Relaxed surfaces of La2SnZn5 (Amm2)

Miller indices refer to the conventional cell with roughly a = 6.8 Å, b = 4.8 Å, c = 10.8 Å. A slab's termination, or an adsorbate's site, needn't be the most stable one. Unless it was free, the lattice is the bulk crystal's, which may come from another functional.

A (100) slab with La2Zn2 beyond the crystal's formula (10 La, 4 Sn and 22 Zn atoms), relaxed in r2SCAN+rVV10:
36
Lattice="4.6748 0 0 0 10.7317 0 0 0 29.0294" pbc="T T F"
La 2.337 6.463 7.913
Sn 0 8.669 7.868
La 0 1.269 7.953
Zn 2.337 3.29 8.316
Zn 0 4.284 8.869
Zn 2.337 9.61 8.978
Zn 2.337 1.24 9.919
Zn 0 6.623 9.909
Zn 0 2.114 11.162
La 2.337 4.27 11.162
Zn 2.337 7.475 11.241
La 0 9.604 11.15
Zn 0 6.482 12.343
Zn 2.337 1.129 12.355
Zn 0 4.06 13.152
Zn 2.337 9.442 13.162
La 0 1.01 14.515
Sn 2.337 3.192 14.515
La 2.337 6.38 14.515
Sn 0 8.558 14.515
Zn 0 4.06 15.877
Zn 2.337 9.442 15.868
Zn 2.337 1.129 16.675
Zn 0 6.482 16.686
Zn 2.337 7.475 17.788
Zn 0 2.114 17.867
La 2.337 4.27 17.867
La 0 9.604 17.879
Zn 2.337 1.24 19.11
Zn 0 6.623 19.12
Zn 2.337 9.61 20.051
Zn 0 4.284 20.16
Zn 2.337 3.29 20.713
La 0 1.269 21.077
La 2.337 6.463 21.116
Sn 0 8.669 21.162

A (100) slab with LaSn beyond the crystal's formula (5 La, 3 Sn and 10 Zn atoms), relaxed in r2SCAN+rVV10:
18
Lattice="4.6748 0 0 2.3374 5.3658 0 0 0 29.0294" pbc="T T F"
La 4.675 1.157 7.908
Sn 2.337 3.293 7.887
Zn 4.675 4.219 9.035
Zn 2.337 1.251 9.922
Zn 4.675 2.129 11.212
La 2.337 4.262 11.154
Zn 2.337 1.141 12.351
Zn 4.675 4.081 13.155
La 4.675 1.031 14.515
Sn 2.337 3.202 14.515
Zn 4.675 4.081 15.874
Zn 2.337 1.141 16.679
Zn 4.675 2.129 17.817
La 2.337 4.262 17.876
Zn 2.337 1.251 19.108
Zn 4.675 4.219 19.994
La 4.675 1.157 21.121
Sn 2.337 3.293 21.142

A (100) slab with LaZn beyond the crystal's formula (5 La, 2 Sn and 11 Zn atoms), relaxed in r2SCAN+rVV10:
18
Lattice="4.6748 0 0 2.3374 5.3658 0 0 0 29.0294" pbc="T T F"
La 2.337 4.124 7.871
Zn 4.675 2.011 8.212
Zn 2.337 1.032 8.656
Zn 4.675 4.176 9.811
La 4.675 1.124 11.156
Sn 2.337 3.324 11.21
Zn 4.675 4.25 12.49
Zn 2.337 1.295 13.291
Zn 4.675 2.241 14.515
La 2.337 4.361 14.515
Zn 2.337 1.295 15.739
Zn 4.675 4.25 16.539
Sn 2.337 3.324 17.819
La 4.675 1.124 17.873
Zn 4.675 4.176 19.219
Zn 2.337 1.032 20.374
Zn 4.675 2.011 20.817
La 2.337 4.124 21.158
